Relaxed structures from a DFT study of interstitial Ni at the As core of the 30° Shockley partial in GaAs (F-43m)

They can include metastable forms and reference structures, such as a clean host or a free molecule. Learned potentials proposed many of the starting structures, and made any amorphous part.

The defect in the dipole's cell (As288Ga288Ni), relaxed in r2SCAN:
577
Lattice="21.4436 -19.6645 0.9696 20.3312 19.6645 -0.8532 0 0 16.0337" pbc="T T T"
As 12.504 9.413 -0.359
Ga 28.728 10.247 -0.299
As 17.202 6.133 -0.186
As 24.16 6.125 -0.157
Ga 19.523 6.941 -0.155
Ga 26.465 6.944 -0.212
As 19.496 9.396 -0.167
As 26.434 9.399 -0.217
Ga 14.838 10.22 -0.235
Ga 21.813 10.21 -0.163
As 14.858 12.679 -0.207
Ga 24.126 13.487 -0.162
Ga 17.264 3.679 -0.122
Ga 24.226 3.671 -0.103
As 21.815 12.667 -0.128
Ga 17.189 13.488 -0.134
As 24.157 15.946 -0.081
Ga 15.114 0.416 0.027
As 17.249 15.943 -0.046
Ga 19.578 16.774 -0.018
As 12.819 -0.425 0.08
Ga 12.944 -2.876 0.248
Ga 26.864 -2.862 0.233
Ga 8.948 -0.172 0.158
Ga 10.689 -6.17 0.426
As 10.658 -3.718 0.388
As 31.644 -3.589 0.392
Ga 31.626 -6.071 0.494
As 8.386 -6.974 0.579
Ga 6.106 -2.823 0.679
As 6.264 -0.323 0.721
Ga 34 -2.809 0.86
Ga 3.953 0.44 0.969
As 41.211 -0.427 1.114
Ga 38.925 0.413 1.167
As 4.247 2.885 1.223
As 34.164 -0.366 1.279
Ga 6.621 3.675 1.3
As 6.655 6.137 1.387
Ga 34.492 3.749 1.502
As 34.531 6.192 1.528
Ga 8.998 6.929 1.563
Ga 11.335 10.255 1.619
As 11.436 2.831 1.704
As 32.193 2.996 1.67
As 13.7 6.138 1.726
Ga 29.912 7.006 1.662
As 29.893 9.45 1.68
Ga 13.757 3.683 1.803
Ga 27.685 3.681 1.844
As 27.628 6.139 1.783
Ga 16.028 6.949 1.805
Ga 22.999 6.936 1.847
As 16.008 9.404 1.783
As 22.966 9.39 1.837
Ga 18.333 10.214 1.835
Ga 25.275 10.206 1.796
As 25.261 12.66 1.829
As 30.046 -0.41 1.949
As 18.438 2.857 1.904
As 25.389 2.855 1.904
Ga 20.751 3.668 1.914
As 20.687 6.122 1.857
As 18.344 12.671 1.872
Ga 20.664 13.489 1.888
As 23.226 -0.424 2.04
Ga 18.558 0.406 2.043
Ga 25.526 0.401 2.003
As 20.712 15.944 1.975
Ga 23.029 16.777 1.952
As 16.249 -0.411 2.07
Ga 11.773 0.43 2.127
As 18.732 -16.789 2.21
Ga 21.046 -15.96 2.182
As 21.047 -3.689 2.18
Ga 16.393 -2.862 2.19
Ga 23.36 -2.876 2.186
As 21.112 -13.505 2.254
Ga 16.502 -12.667 2.307
Ga 23.434 -12.691 2.269
As 16.506 -10.217 2.324
As 23.456 -10.234 2.291
Ga 18.816 -9.406 2.285
Ga 25.783 -9.428 2.337
As 18.793 -6.954 2.262
As 25.775 -6.968 2.305
Ga 14.148 -6.14 2.324
Ga 21.106 -6.141 2.251
As 14.092 -3.686 2.261
As 28.056 -3.684 2.281
Ga 30.375 -2.823 2.318
Ga 11.868 -9.4 2.433
As 11.839 -6.944 2.437
Ga 28.098 -6.141 2.377
As 9.537 -0.532 2.408
Ga 32.172 0.655 2.373
As 30.458 -10.26 2.488
As 32.796 -6.934 2.535
Ga 9.527 -2.994 2.451
Ga 7.222 -6.171 2.598
As 7.216 -3.715 2.653
Ga 35.138 -6.149 2.756
As 35.19 -3.692 2.842
Ga 37.545 -2.89 2.938
Ga 7.313 0.463 2.913
As 2.857 -0.423 2.979
Ga 0.563 0.418 3.033
As 37.786 -0.438 3.152
Ga 35.506 0.367 3.245
As 7.77 2.858 3.337
As 35.619 2.856 3.456
Ga 33.38 7.004 3.544
Ga 10.165 3.586 3.634
As 10.166 6.073 3.606
Ga 31.087 3.852 3.682
As 31.054 6.268 3.669
Ga 12.497 6.931 3.704
As 12.499 9.406 3.651
Ga 28.735 10.235 3.703
As 14.943 2.854 3.846
As 28.846 2.862 3.835
As 17.2 6.127 3.824
As 24.165 6.123 3.848
Ga 26.469 6.948 3.793
As 19.494 9.392 3.841
As 26.435 9.401 3.789
Ga 14.831 10.22 3.775
Ga 21.811 10.208 3.847
As 14.849 12.683 3.804
As 21.924 2.85 3.927
Ga 17.265 3.674 3.892
Ga 24.225 3.668 3.902
Ga 19.52 6.938 3.855
As 21.814 12.663 3.882
Ga 17.181 13.488 3.879
Ga 24.125 13.483 3.855
As 24.162 15.94 3.933
As 19.761 -0.419 4.041
As 26.635 -0.426 4.05
Ga 22.059 0.397 4.029
Ga 28.918 0.38 3.974
As 17.234 15.944 3.973
Ga 19.562 16.776 3.994
Ga 15.105 0.409 4.086
As 22.19 -16.785 4.179
Ga 17.581 -15.964 4.231
Ga 24.52 -15.955 4.197
As 17.572 -3.688 4.191
As 24.538 -3.7 4.213
Ga 19.877 -2.87 4.17
Ga 26.854 -2.871 4.249
As 12.8 -0.432 4.201
As 17.644 -13.505 4.294
As 24.592 -13.5 4.279
Ga 19.955 -12.686 4.265
As 19.971 -10.23 4.287
Ga 15.35 -9.406 4.335
Ga 22.289 -9.417 4.291
As 15.324 -6.957 4.312
As 22.272 -6.962 4.265
Ga 24.593 -6.154 4.293
Ga 17.63 -6.14 4.262
Ga 12.948 -2.885 4.278
Ga 26.926 -12.694 4.35
As 13.044 -10.22 4.406
As 26.958 -10.231 4.359
As 29.302 -6.937 4.409
As 31.66 -3.584 4.398
Ga 29.291 -9.41 4.465
Ga 10.683 -6.157 4.473
Ga 31.632 -6.067 4.5
As 10.653 -3.694 4.494
As 8.383 -6.978 4.582
Ga 6.14 -2.903 4.728
Ga 34.039 -2.844 4.853
As 6.294 -0.441 4.929
Ga 32.255 0.653 4.857
Ga 4.012 0.425 5.003
As 41.162 -0.424 5.131
Ga 38.871 0.415 5.203
As 4.234 2.88 5.231
As 34.377 -0.43 5.274
Ga 6.581 3.698 5.32
As 6.645 6.151 5.4
Ga 34.512 3.756 5.476
As 34.537 6.197 5.527
As 32.23 2.979 5.632
Ga 8.991 6.931 5.571
Ga 11.332 10.256 5.627
As 11.392 2.784 5.721
As 13.683 6.112 5.735
Ga 29.905 7.008 5.699
As 29.892 9.445 5.697
Ga 13.732 3.648 5.813
Ga 27.675 3.681 5.821
As 27.622 6.138 5.791
Ga 16.015 6.934 5.812
As 16.001 9.393 5.789
As 22.964 9.385 5.845
Ga 18.328 10.205 5.842
Ga 25.273 10.195 5.807
As 25.259 12.644 5.843
As 30.245 -0.351 5.945
As 18.451 2.856 5.911
As 25.381 2.852 5.912
Ga 20.76 3.669 5.922
As 20.69 6.121 5.864
Ga 23.001 6.933 5.853
As 18.341 12.661 5.877
Ga 20.659 13.481 5.895
Ga 18.619 0.407 6.034
Ga 25.488 0.398 6.037
As 20.706 15.937 5.976
Ga 23.019 16.773 5.958
As 16.335 -0.425 6.054
As 23.201 -0.43 6.06
As 18.718 -16.787 6.222
Ga 21.035 -15.958 6.194
As 21.044 -3.692 6.189
Ga 16.422 -2.877 6.193
Ga 23.356 -2.881 6.196
Ga 11.632 0.378 6.247
As 21.107 -13.502 6.265
Ga 16.508 -12.666 6.311
Ga 23.428 -12.682 6.282
As 16.507 -10.217 6.331
As 23.456 -10.226 6.302
Ga 18.817 -9.407 6.294
As 18.792 -6.955 6.271
As 25.781 -6.956 6.316
Ga 14.169 -6.166 6.326
Ga 21.104 -6.145 6.261
As 14.13 -3.715 6.26
As 28.078 -3.662 6.286
Ga 30.403 -2.785 6.316
Ga 11.883 -9.454 6.426
Ga 25.783 -9.416 6.353
As 11.877 -7.018 6.417
Ga 28.108 -6.125 6.385
As 30.455 -10.259 6.496
As 32.792 -6.933 6.546
Ga 7.23 -6.215 6.62
Ga 9.524 -3.012 6.598
As 7.225 -3.776 6.703
Ga 35.131 -6.147 6.775
As 35.174 -3.688 6.877
Ga 37.523 -2.877 6.956
As 2.825 -0.425 6.965
Ga 0.551 0.422 7.02
Ga 7.346 0.435 6.996
As 9.52 -0.622 7.24
As 37.707 -0.417 7.202
Ga 35.411 0.448 7.332
As 7.76 2.851 7.327
As 35.599 2.907 7.477
Ga 10.156 3.598 7.643
As 10.161 6.079 7.613
Ga 33.379 6.982 7.556
Ga 31.087 3.729 7.67
As 31.072 6.181 7.668
Ga 12.494 6.931 7.709
As 12.497 9.405 7.657
Ga 28.728 10.22 7.717
As 14.959 2.851 7.846
As 28.816 2.883 7.834
As 17.203 6.13 7.83
Ga 26.463 6.934 7.804
As 19.492 9.392 7.85
As 26.431 9.385 7.799
Ga 14.832 10.214 7.782
As 14.854 12.674 7.809
Ga 29 0.438 7.909
As 21.925 2.848 7.938
Ga 17.272 3.679 7.893
Ga 24.227 3.668 7.913
As 24.159 6.12 7.859
Ga 19.523 6.939 7.861
Ga 21.808 10.203 7.855
As 21.805 12.657 7.891
Ga 17.184 13.485 7.882
Ga 24.115 13.471 7.861
As 24.135 15.923 7.939
As 26.7 -0.414 8.028
Ga 15.225 0.412 8.049
As 17.242 15.94 7.97
Ga 19.569 16.773 7.997
As 12.979 -0.464 8.123
As 19.757 -0.421 8.065
Ga 22.05 0.395 8.052
As 22.186 -16.784 8.187
Ga 17.58 -15.957 8.247
Ga 24.515 -15.955 8.208
As 17.578 -3.693 8.207
As 24.544 -3.694 8.223
Ga 19.88 -2.873 8.182
As 17.641 -13.499 8.307
As 24.589 -13.501 8.287
Ga 19.954 -12.684 8.279
As 19.972 -10.227 8.299
Ga 15.346 -9.418 8.347
Ga 22.29 -9.414 8.304
As 15.326 -6.968 8.328
As 22.275 -6.959 8.276
Ga 24.598 -6.151 8.306
Ga 17.631 -6.146 8.275
Ga 12.994 -2.925 8.275
Ga 26.863 -2.863 8.25
Ga 26.924 -12.698 8.37
As 13.04 -10.238 8.425
As 26.956 -10.235 8.375
As 29.297 -6.938 8.42
As 31.644 -3.585 8.409
Ga 29.289 -9.412 8.474
Ga 10.735 -6.314 8.459
Ga 31.625 -6.067 8.511
As 10.763 -3.907 8.455
As 8.397 -7.013 8.595
Ga 6.099 -2.91 8.728
Ga 34 -2.806 8.876
As 6.138 -0.444 8.914
Ga 3.903 0.434 9.012
As 41.201 -0.429 9.135
Ga 38.918 0.414 9.188
As 4.225 2.875 9.241
As 34.165 -0.363 9.295
Ga 6.594 3.658 9.337
As 6.648 6.121 9.415
Ga 34.49 3.75 9.522
As 34.528 6.192 9.551
Ga 8.989 6.925 9.583
Ga 11.331 10.253 9.634
As 11.438 2.804 9.701
As 32.191 2.997 9.688
As 13.697 6.128 9.737
Ga 29.912 6.994 9.681
As 29.896 9.433 9.699
As 9.585 -0.632 9.782
Ga 13.755 3.671 9.811
As 27.626 6.132 9.801
Ga 16.025 6.944 9.819
As 16.004 9.4 9.799
Ga 25.275 10.198 9.812
As 25.267 12.648 9.844
As 18.449 2.857 9.919
As 25.387 2.852 9.923
Ga 20.758 3.67 9.929
Ga 27.683 3.676 9.862
As 20.69 6.122 9.873
Ga 23 6.934 9.863
As 22.966 9.386 9.853
Ga 18.329 10.21 9.851
As 18.337 12.666 9.888
Ga 20.656 13.481 9.905
As 30.044 -0.41 9.968
Ga 25.524 0.399 10.023
As 20.697 15.937 9.99
Ga 23.01 16.766 9.966
As 16.33 -0.421 10.085
As 23.225 -0.425 10.063
Ga 11.78 0.385 10.055
Ga 18.613 0.408 10.061
As 18.727 -16.788 10.23
Ga 21.04 -15.959 10.205
As 21.048 -3.689 10.202
Ga 16.428 -2.874 10.208
Ga 23.361 -2.876 10.205
As 21.109 -13.504 10.276
Ga 16.501 -12.669 10.327
Ga 23.432 -12.69 10.296
As 16.505 -10.219 10.346
As 23.454 -10.234 10.315
Ga 18.814 -9.407 10.305
As 18.793 -6.954 10.284
As 25.774 -6.972 10.332
Ga 14.171 -6.168 10.342
Ga 21.106 -6.142 10.272
As 14.14 -3.717 10.284
As 28.054 -3.684 10.299
Ga 30.374 -2.823 10.335
Ga 25.784 -9.433 10.371
Ga 28.096 -6.141 10.397
Ga 9.57 -3.026 10.389
Ga 32.17 0.656 10.39
As 30.453 -10.263 10.505
Ga 11.888 -9.465 10.458
As 11.885 -7.032 10.464
As 32.794 -6.936 10.551
Ga 7.24 -6.207 10.614
As 7.257 -3.769 10.669
Ga 35.135 -6.15 10.772
Ga 7.477 0.341 10.845
As 35.187 -3.693 10.859
Ga 37.541 -2.891 10.955
As 2.821 -0.439 11.009
Ga 0.538 0.417 11.067
As 37.783 -0.438 11.173
Ga 35.502 0.367 11.266
As 7.822 2.77 11.315
As 35.616 2.857 11.477
Ga 10.189 3.581 11.638
As 10.172 6.067 11.613
Ga 33.381 6.998 11.576
Ga 31.086 3.85 11.703
As 31.053 6.266 11.691
Ga 12.5 6.933 11.713
As 12.499 9.406 11.664
Ga 28.738 10.223 11.723
As 17.203 6.13 11.838
Ga 26.469 6.946 11.81
As 26.436 9.397 11.806
Ga 14.831 10.22 11.791
As 14.847 12.683 11.82
As 14.952 2.859 11.852
As 21.923 2.851 11.946
As 28.845 2.861 11.854
Ga 17.269 3.678 11.901
Ga 24.225 3.668 11.921
As 24.165 6.122 11.866
Ga 19.522 6.938 11.869
As 19.494 9.391 11.857
Ga 21.809 10.204 11.861
As 21.809 12.657 11.896
Ga 17.179 13.487 11.896
Ga 24.119 13.472 11.863
As 24.149 15.923 11.938
Ga 15.141 0.414 12.049
Ga 28.916 0.379 11.993
As 17.23 15.943 11.991
Ga 19.557 16.772 12.012
As 12.861 -0.437 12.108
As 19.764 -0.417 12.08
As 26.632 -0.425 12.071
Ga 22.061 0.399 12.057
As 22.188 -16.788 12.2
Ga 24.524 -15.968 12.224
As 17.579 -3.687 12.223
As 24.536 -3.698 12.235
Ga 19.881 -2.869 12.195
Ga 17.577 -15.963 12.252
As 17.641 -13.504 12.315
As 24.594 -13.513 12.304
Ga 19.952 -12.685 12.287
As 19.969 -10.229 12.308
Ga 22.286 -9.416 12.312
As 15.328 -6.959 12.346
As 22.27 -6.961 12.287
Ga 24.591 -6.152 12.315
Ga 17.633 -6.139 12.288
Ga 12.968 -2.89 12.268
Ga 26.852 -2.87 12.268
Ga 26.94 -12.739 12.394
As 26.964 -10.263 12.392
Ga 15.35 -9.407 12.361
As 29.3 -6.943 12.427
As 10.692 -3.752 12.42
As 31.659 -3.588 12.415
As 13.048 -10.229 12.452
Ga 29.29 -9.419 12.485
Ga 10.703 -6.2 12.452
Ga 31.63 -6.072 12.517
As 8.395 -6.995 12.601
Ga 6.121 -2.923 12.696
Ga 34.037 -2.847 12.87
As 6.362 -0.491 12.913
Ga 32.254 0.651 12.875
Ga 4.052 0.391 13.004
As 41.151 -0.428 13.161
Ga 38.863 0.414 13.227
As 4.257 2.843 13.243
As 34.374 -0.433 13.293
Ga 6.645 3.532 13.35
As 6.678 6.045 13.436
Ga 34.512 3.755 13.5
As 34.537 6.196 13.557
Ga 8.999 6.908 13.588
Ga 11.332 10.249 13.642
As 11.431 2.831 13.722
As 32.229 2.977 13.652
As 13.699 6.135 13.745
Ga 29.907 7.012 13.721
As 29.892 9.452 13.723
As 9.388 -0.498 13.838
Ga 13.751 3.68 13.819
Ga 27.675 3.684 13.841
As 27.623 6.142 13.81
Ga 16.027 6.947 13.826
As 16.007 9.403 13.805
Ga 25.276 10.201 13.821
As 18.444 2.859 13.928
As 25.381 2.855 13.932
Ga 20.756 3.67 13.94
As 20.689 6.123 13.881
Ga 23.001 6.935 13.87
As 22.967 9.389 13.862
Ga 18.333 10.21 13.859
As 18.344 12.665 13.893
As 25.264 12.653 13.853
Ga 20.663 13.483 13.91
As 30.244 -0.353 13.962
As 20.709 15.938 13.992
Ga 23.023 16.769 13.97
As 16.287 -0.412 14.079
As 23.198 -0.426 14.087
Ga 11.656 0.403 14.061
Ga 18.585 0.409 14.062
Ga 25.487 0.4 14.06
As 18.718 -16.788 14.241
Ga 21.036 -15.96 14.213
As 21.043 -3.689 14.215
Ga 16.407 -2.864 14.213
Ga 23.355 -2.877 14.217
As 21.107 -13.505 14.283
Ga 16.507 -12.664 14.333
Ga 23.429 -12.687 14.301
As 23.457 -10.23 14.32
Ga 18.815 -9.404 14.316
As 18.79 -6.952 14.296
As 25.782 -6.96 14.333
Ga 14.158 -6.145 14.348
Ga 21.103 -6.141 14.282
As 14.111 -3.692 14.284
As 28.078 -3.665 14.303
Ga 30.403 -2.787 14.334
As 16.506 -10.214 14.357
Ga 25.785 -9.422 14.369
Ga 28.109 -6.128 14.402
Ga 9.492 -2.925 14.403
As 30.455 -10.275 14.512
Ga 11.876 -9.422 14.46
As 11.858 -6.975 14.453
As 32.791 -6.938 14.562
Ga 7.232 -6.194 14.625
As 7.221 -3.747 14.693
Ga 35.13 -6.15 14.792
Ni 7.349 0.514 14.774
As 35.173 -3.69 14.894
Ga 37.524 -2.879 14.975
As 2.853 -0.431 14.969
Ga 0.568 0.419 15.034
As 37.703 -0.42 15.223
Ga 35.408 0.444 15.351
As 7.85 2.709 15.433
As 35.602 2.902 15.495
As 10.183 6.089 15.631
Ga 33.375 6.999 15.579
Ga 10.172 3.611 15.656
Ga 31.088 3.731 15.688
As 31.073 6.186 15.688
Ga 12.51 6.942 15.725
Ga 29.003 0.439 15.925
As 14.944 2.863 15.863
As 28.817 2.885 15.852
As 26.704 -0.413 16.045
As 21.921 2.851 15.957
As 19.731 -0.417 16.089
Ga 22.033 0.398 16.073
As 22.199 -16.787 16.199
Ga 24.535 -15.97 16.216
As 17.56 -3.683 16.229
As 24.546 -3.692 16.238
Ga 19.867 -2.868 16.202
Ga 17.581 -15.959 16.265
As 17.643 -13.501 16.324
As 24.598 -13.512 16.298
Ga 19.954 -12.684 16.294
As 19.973 -10.228 16.315
Ga 22.29 -9.414 16.318
As 22.276 -6.958 16.292
Ga 17.621 -6.136 16.295
Ga 24.598 -6.148 16.318
Ga 26.938 -12.721 16.367
As 26.962 -10.251 16.38
Ga 15.341 -9.404 16.367
As 15.313 -6.952 16.351
As 29.299 -6.944 16.435
As 13.032 -10.215 16.453
Ga 29.291 -9.42 16.487
